Relaxed structures: amorphous As27Si11Te39.1Se22.9

A learned potential made each cell by melting and quenching, and set its density. DFT then relaxed only the atoms.

A cell of the glass (As22Se19Si9Te32), relaxed in r2SCAN-D3:
82
Lattice="13.9706 0 0 0 13.9706 0 0 0 13.9706" pbc="T T T"
Te 1.437 0.515 0.032
Te 13.002 8.535 0.004
Te 9.47 5.332 0.067
Te 5.254 4.057 0.217
As 2.652 4.003 0.428
Te 8.809 11.669 0.382
As 5.123 1.529 0.806
As 2.454 7.856 1.125
Se 12.953 3.325 1.343
As 7.498 1.423 1.403
Se 4.772 7.217 1.465
Te 0.262 10.614 1.55
As 10.921 12.573 1.623
As 13.47 0.971 1.746
Si 10.206 6.529 2.207
Se 12.426 6.62 2.232
Se 9.096 8.553 2.446
Te 2.777 12.118 2.359
As 5.64 9.054 2.775
Te 2.285 4.915 2.899
As 11.955 10.75 2.979
Se 7.124 13.632 3.017
Si 0.153 3.607 3.276
Se 0.643 1.45 3.827
As 10.189 13.216 3.93
Te 3.513 10.065 3.99
Se 9.271 5.463 4.053
Se 9.997 1.663 4.171
Si 8.44 7.545 4.395
Se 12.516 12.628 4.384
Te 6.202 3.056 4.498
Si 7.796 1.136 4.645
Se 12.729 4.591 4.798
Se 6.183 7.754 4.758
Se 9.082 10.848 5.294
Te 13.152 8.117 5.54
Te 1.829 7.291 5.782
Te 9.582 8.505 6.46
Se 7.401 0.088 6.64
Te 2.636 4.714 6.75
Te 6.873 4.289 6.839
Te 1.189 11.54 6.787
As 13.174 3.479 6.925
Si 8.981 12.417 6.993
Se 4.857 11.778 7.429
As 10.734 2.947 7.505
As 6.635 10.075 7.52
As 10.461 5.45 7.611
Te 13.146 9.882 7.645
Te 11.199 13.436 7.621
As 3.564 8.225 8.054
Te 4.759 2.721 8.21
Se 12.86 5.554 8.153
Si 3.056 10.59 8.177
Se 8.244 11.319 8.858
Si 2.612 5.235 9.248
Te 2.432 1.412 9.739
Te 5.744 8.767 9.693
As 1.909 7.441 9.766
As 11.321 3.157 9.975
Te 9.437 5.046 10.012
Te 4.934 4.712 10.13
As 10.789 13.166 10.201
Te 7.605 1.896 10.412
Se 2.706 11.206 10.365
Te 13.335 13.9 10.433
Te 1.091 3.657 10.525
Te 11.428 7.613 10.666
Si 10.003 1.352 10.823
As 5.063 11.122 10.851
Te 13.153 9.759 11.373
As 6.955 13.701 11.726
As 3.341 7.222 11.807
Te 9.398 9.03 11.927
Se 4.878 0.222 12.762
Te 13.773 12.526 12.861
Te 7.702 7.149 13.032
As 2.62 9.265 13.005
Se 10.333 1.23 13.125
Te 5.058 10.164 13.281
As 1.759 6.121 13.417
Si 8.402 0.071 13.604

A cell of the glass (As22Se18Si9Te31), relaxed in r2SCAN-D3:
80
Lattice="13.8453 0 0 0 13.8453 0 0 0 13.8453" pbc="T T T"
Te 9.004 2.109 0.201
Te 4.171 2.023 0.469
Se 11.341 12.004 0.82
Te 9.61 8.151 0.862
Si 2.53 10.54 0.876
As 6.732 5.443 1.341
As 4.275 5.864 1.635
Se 1.192 12.284 1.574
Te 5.148 13.683 1.805
Si 1.418 4.382 1.872
Te 7.917 0.034 2.086
Se 10.71 5.051 2.14
As 3.625 3.609 2.492
As 7.125 3.291 2.637
Te 7.577 7.701 2.598
As 9.574 2.925 2.653
Se 3.822 10.035 2.691
Te 0.887 6.587 2.797
Te 13.645 2.948 3.376
Te 9.135 10.376 3.633
As 12.845 9.964 3.709
As 12.159 5.13 4.067
Te 12.36 12.484 4.364
As 10.9 8.625 4.544
As 2.632 11.052 4.534
As 2.535 1.325 4.743
Te 6.913 4.722 4.883
Se 2.857 5.073 5.37
Te 0.89 9.27 5.398
Se 10.785 3.754 5.617
Te 5.284 7.879 5.604
As 1.296 3.254 5.673
Se 4.71 1.704 5.758
Si 4.811 3.986 6.032
Te 8.514 11.731 5.972
Te 4.572 10.505 6.219
Si 10.953 12.236 6.411
Se 1.346 0.105 6.475
Si 11.03 8.868 6.926
As 8.612 6.478 7.075
Te 12.618 6.86 7.124
Te 8.658 1.175 7.206
Se 11.115 0.437 7.415
As 10.695 5.092 7.604
Se 11.949 10.726 7.839
Si 4.621 7.039 7.922
As 2.135 1.638 8.186
As 2.341 7.69 8.237
Se 9.235 8.487 8.245
As 5.048 4.722 8.293
Te 5.361 13.554 8.416
As 7.257 5.658 9.098
As 2.841 13.35 9.293
Te 8.881 2.569 9.625
Te 1.802 5.498 9.595
Se 6.021 7.743 9.575
Te 0.112 2.434 9.661
Te 2.631 9.76 9.785
Te 6.467 11.624 9.978
Se 13.412 12.735 10.201
Te 13.117 6.264 10.397
Se 9.863 13.062 11.25
Si 0.552 0.585 11.301
Te 6.871 1.672 11.251
Se 2.81 0.335 11.563
Se 11.888 9.822 11.747
As 0.133 11.001 11.882
As 7.548 13.076 11.956
As 3.468 8.817 12.091
Te 9.784 4.618 12.578
Te 7.072 5.433 12.594
Si 10.438 11.335 12.645
Te 3.541 5.391 12.943
Te 8.367 9.944 12.963
Se 4.011 11.002 13.043
Te 12.979 5.411 13.109
Se 13.355 0.871 13.298
As 1.298 3.949 13.324
Te 1.34 8.577 13.689
Si 13.404 12.452 13.781

A cell of the glass (As22Se19Si9Te32), relaxed in r2SCAN-D3:
82
Lattice="13.9706 0 0 0 13.9706 0 0 0 13.9706" pbc="T T T"
Se 1.964 11.134 0.088
Te 9.92 3.189 0.294
As 8.03 7.931 0.26
Te 6.827 1.224 0.393
As 4.847 5.852 0.354
Se 12.337 0.386 0.659
As 1.444 5.74 1.137
Te 2.004 3.093 1.272
Se 12.515 10.358 1.492
Te 5.164 13.205 1.456
As 4.559 3.667 1.575
Si 10.871 1.51 1.907
Te 12.941 6.01 1.904
Te 6.759 6.543 2.033
Si 0.687 11.081 1.975
Te 6.982 11.256 2.169
Se 0.827 13.236 2.747
Se 9.298 0.174 2.897
Te 3.919 9.856 3.15
As 2.217 6.37 3.471
Se 11.838 2.465 3.75
Te 4.403 4.951 3.878
As 1.412 9.865 3.925
Si 10.01 1.436 4.646
Te 0.484 4.882 4.737
Te 9.887 7.07 4.692
Si 1.477 12.147 4.682
As 12.04 12.927 4.748
Se 11.034 10.738 4.84
Te 7.109 11.314 4.906
Se 8.379 2.9 5.224
As 4.632 10.662 5.505
Se 3.48 12.848 5.519
Te 7.322 6.693 5.742
As 2.914 3.016 6.11
Te 12.995 8 6.337
Se 13.886 12.641 6.292
Se 10.554 0.072 6.363
Te 3.591 6.939 6.439
Se 11.64 4.227 6.793
Si 9.484 3.483 7.144
As 1.88 5.095 7.097
As 10.845 6.512 7.066
As 11.679 10.319 7.135
Te 5.198 2.804 7.374
Se 1.368 1.78 7.588
As 2.36 9.321 7.694
Te 8.118 5.403 8.142
Te 9.418 9.344 8.077
As 9.5 1.697 8.746
Te 0.399 7.968 8.761
As 3.767 13.195 9.097
Se 11.379 12.427 9.196
Si 2.676 1.368 9.384
As 11.874 2.077 9.405
Te 5.415 7.122 9.372
Te 1.675 11.642 9.426
Se 7.454 11.963 9.525
Si 9.625 11.237 9.754
As 4.488 2.864 9.864
Te 3.698 9.409 9.902
Te 3.108 5.102 10.235
Te 8.662 3.381 10.593
Te 11.418 4.283 10.771
As 7.193 8.304 10.941
As 7.057 13.843 11.018
Si 1.351 1.529 11.306
Te 0.597 3.942 11.32
As 11.559 0.685 11.453
Te 4.526 12.979 11.647
Se 13.82 13.802 11.572
Se 12.443 10.013 11.672
Te 9.909 10.343 12.15
As 8.096 6.381 12.258
Se 6.291 4.869 12.657
Te 3.213 1.357 13.044
As 12.168 2.419 13.127
Te 6.063 9.312 13.122
Te 8.454 13.29 13.126
Te 1.552 8.651 13.561
Se 12 6.997 13.665
Si 13.015 9.038 13.655

A cell of the glass (As22Se19Si9Te32), relaxed in r2SCAN-D3:
82
Lattice="13.9706 0 0 0 13.9706 0 0 0 13.9706" pbc="T T T"
Te 11.45 7.238 0.414
As 7.13 12.3 0.504
As 4.779 8.021 0.778
As 11.061 13.748 0.99
Se 7.838 10.109 1.188
Te 2.278 1.801 1.467
Se 1.084 9.009 1.52
Te 9.461 3.692 1.647
As 2.103 11.056 2.182
As 11.176 5.542 2.388
Te 4.045 6.102 2.389
Te 0.891 3.889 2.771
Te 7.76 13.435 2.798
Se 12.554 11.828 3.286
Te 4.355 10.333 3.395
As 5.226 13.881 3.444
Te 4.919 2.556 3.586
Se 9.278 6.504 3.552
Te 13.067 2.301 4.114
Si 4.128 7.928 4.149
As 0.757 11.447 4.27
Se 1.847 13.615 4.326
Te 13.047 8.575 4.391
Te 10.695 10.147 4.696
Te 6.973 3.621 5.092
Te 10.293 0.249 5.199
As 12.682 6.169 5.222
Se 6.058 7.629 5.391
Si 10.336 6.449 5.571
Te 2.123 7.699 5.678
Te 5.586 13.216 5.953
Te 3.018 5.141 6.13
As 9.267 12.066 6.107
Te 0.201 2.21 6.676
As 1.589 13.893 6.693
Se 9.959 4.548 6.77
Te 9.656 8.445 6.88
Si 5.09 6.24 7.017
Te 3.927 0.989 7.343
As 4.436 9.642 7.4
As 10.887 1.477 7.454
Se 6.325 4.383 7.486
Se 13.296 6.081 7.59
As 6.734 10.294 8.222
Te 8.318 1.471 8.266
Te 0.733 10.137 8.306
Si 11.368 5.237 8.457
As 9.982 11.755 8.46
Se 3.072 11.158 8.723
Te 11.942 13.416 8.671
As 4.496 7.616 8.906
Si 8.375 13.236 9.451
As 6.86 8.172 9.554
Te 1.927 2.175 9.674
Se 11.754 3.478 9.854
Te 6.194 12.123 10.011
Te 10.336 6.817 10.081
Se 5.574 1.914 10.605
Te 13.469 11.07 10.568
As 1.81 13.841 10.856
As 9.381 0.455 11.217
Se 8.144 4.122 11.167
As 1.249 7.972 11.15
As 10.457 4.652 11.588
Si 7.602 1.972 11.705
As 6.28 9.101 11.791
Se 13.146 8.905 11.884
Te 13.817 1.028 12.022
Se 2.779 9.644 12.032
Se 9.962 10.768 12.266
Si 4.81 1.58 12.742
Te 5.704 6.677 12.688
Te 3.604 13.384 12.967
Se 1.463 6.497 13.099
Si 8.331 9.291 13.094
As 9.291 12.855 13.241
Te 3.27 3.441 13.415
Se 9.022 7.123 13.498
Se 6.834 1.62 13.862
Te 10.98 2.204 13.883
Si 2.577 8.325 13.89
Te 13.238 12.901 13.865

A cell of the glass (As22Se18Si9Te32), relaxed in r2SCAN-D3:
81
Lattice="13.9128 0 0 0 13.9128 0 0 0 13.9128" pbc="T T T"
Si 4.634 7.394 0.162
Se 9.628 8.727 0.187
Si 11.173 5.776 0.298
Se 13.01 7.141 0.491
Te 9.848 0.662 0.679
Te 4.304 1.428 0.676
Si 11.784 8.991 1.001
As 9.03 12.081 0.958
Si 1.816 1.184 1.142
Se 6.652 12.142 1.265
Se 6.028 8.474 1.608
Te 3.788 5.591 1.685
Te 1.04 3.386 2.234
Te 1.267 13.056 2.513
Te 10.179 5.483 2.586
As 10.098 1.422 3.151
As 4.621 2.365 3.168
As 5.296 6.948 3.348
Te 1.409 8.763 3.252
Se 6.994 2.721 3.382
Te 11.432 9.529 3.423
As 7.849 0.519 3.694
Te 0.122 6.424 3.942
Se 11.259 13.403 3.997
As 11.486 7.07 4.278
Te 13.26 2.903 4.375
As 1.961 0.397 4.715
As 3.448 8.056 4.699
Se 4.391 10.277 4.675
Te 4.589 0.278 4.752
Se 8.012 8.087 5.163
Te 3.04 4.245 5.417
Te 8.083 10.696 5.827
Te 9.308 4.633 6.111
Si 10.66 13.788 6.168
Te 8.13 0.063 6.349
Te 1.352 12.429 6.427
As 0.821 3.428 6.543
Si 3.348 10.911 6.616
Se 11.582 11.83 6.864
Si 8.91 6.997 6.956
As 11.619 1.955 7.052
Te 13.769 5.718 7.35
As 5.79 8.256 7.394
Se 2.172 9.204 7.593
Se 10.895 7.943 7.685
Te 4.266 4.43 7.832
Se 4.813 11.924 8.017
As 6.757 10.468 8.115
As 9.746 3.113 8.254
Te 4.482 1.662 8.35
Se 7.386 6.956 8.678
As 10.868 11.856 9.132
Te 12.769 0.905 9.164
Te 3.864 8.086 9.206
As 13.307 4.341 9.545
Te 9.861 9.432 9.497
As 10.908 4.814 9.722
Te 13.244 11.557 10.205
Te 0.309 8.087 10.407
Te 10.695 0.973 10.966
Te 4.373 1.918 11.108
As 1.786 2.436 11.11
As 13.613 5.811 11.512
Si 10.528 3.412 11.606
As 12.41 9.543 11.621
Se 7.13 13.406 11.714
As 3.586 10.156 11.778
Te 8.036 3.464 11.953
Se 6.004 9.947 12.006
Te 2.091 4.828 12.14
Te 5.742 6.309 12.085
Te 9.001 11.743 12.262
As 9.768 6.846 12.589
Te 0.625 0.828 12.873
Si 5.861 11.986 13.023
Se 3.629 12.224 13.148
Se 2.778 8.479 13.365
Se 11.815 3.666 13.507
As 7.798 5.563 13.523
Te 13.076 10.862 13.888

A cell of the glass (As22Se19Si9Te32), relaxed in r2SCAN-D3:
82
Lattice="13.9706 0 0 0 13.9706 0 0 0 13.9706" pbc="T T T"
As 8.703 13.544 0.022
Te 6.432 2.998 0.143
Si 2.419 3.798 0.494
Se 12.515 7.708 0.724
Te 1.981 9.396 0.685
Si 10.538 6.515 0.909
As 6.333 13.515 0.988
Se 10.971 4.275 1.146
Se 5.94 11.145 1.098
Se 11.358 11.201 1.177
As 8.123 10.207 1.379
Se 0.613 4.604 1.525
Se 9.93 0.731 1.703
Se 3.606 2.455 1.828
Te 7.011 7.872 1.827
As 13.7 11.696 1.818
Si 10.915 12.869 2.657
Si 9.201 7.113 2.812
Te 3.076 12.267 3.216
Se 6.651 0.185 3.304
As 1.59 7.347 3.298
Se 12.993 13.531 3.269
Si 10.935 4.534 3.418
Si 8.474 10.504 3.75
Se 8.795 5.173 3.961
Se 12.375 6.254 3.953
As 3.776 8.38 3.982
Se 9.927 8.787 4.208
Se 11.747 2.642 4.328
Te 0.164 9.438 4.269
Si 5.265 12.753 4.44
Se 9.727 12.262 4.526
Te 1.657 1.687 4.74
Si 2.509 10.26 4.664
Se 1.914 5.702 5.045
Te 6.372 10.582 5.21
As 4.156 2.021 5.494
Se 5.623 6.128 5.844
As 3.448 7.19 6.138
Se 4.874 13.86 6.403
Te 12.096 6.293 6.513
Te 0.209 11.983 6.648
Se 7.309 3.291 6.789
Te 11.386 3.513 6.779
Te 0.422 0.746 6.976
Te 2.613 10.778 7.155
Si 5.597 4.61 7.529
Te 9.676 0.867 7.827
Te 3.507 3.198 7.773
Se 8.234 8.9 7.896
Te 11.516 10.288 8.633
As 6.174 8.202 8.804
As 8.176 2.661 8.921
Te 9.794 4.914 8.99
Te 6.145 5.727 9.746
As 9.785 8.601 9.7
As 13.72 4.467 9.886
Te 2.163 5.684 9.961
Te 8.423 12.277 10.127
Te 13.219 13.517 10.132
Te 11.401 1.556 10.196
Te 2.944 13.58 10.216
Te 4.559 11.192 10.267
Te 5.36 0.943 10.642
Te 12.505 6.734 10.651
Te 0.899 10.409 10.752
As 12.326 11.199 10.977
Te 6.423 8.987 11.356
As 3.794 4.352 11.451
As 10.653 5.075 11.509
As 8.824 10.084 11.493
As 6.308 12.642 11.634
Te 13.286 3.054 12.015
As 2.377 2.594 12.419
Te 8.341 1.783 12.567
As 2.196 11.479 12.833
Te 8.99 6.658 12.853
As 1.767 7.48 12.861
As 4.365 1.471 13.51
As 13.758 5.961 13.561
Te 3.766 5.983 13.727
Te 0.605 13.258 13.851
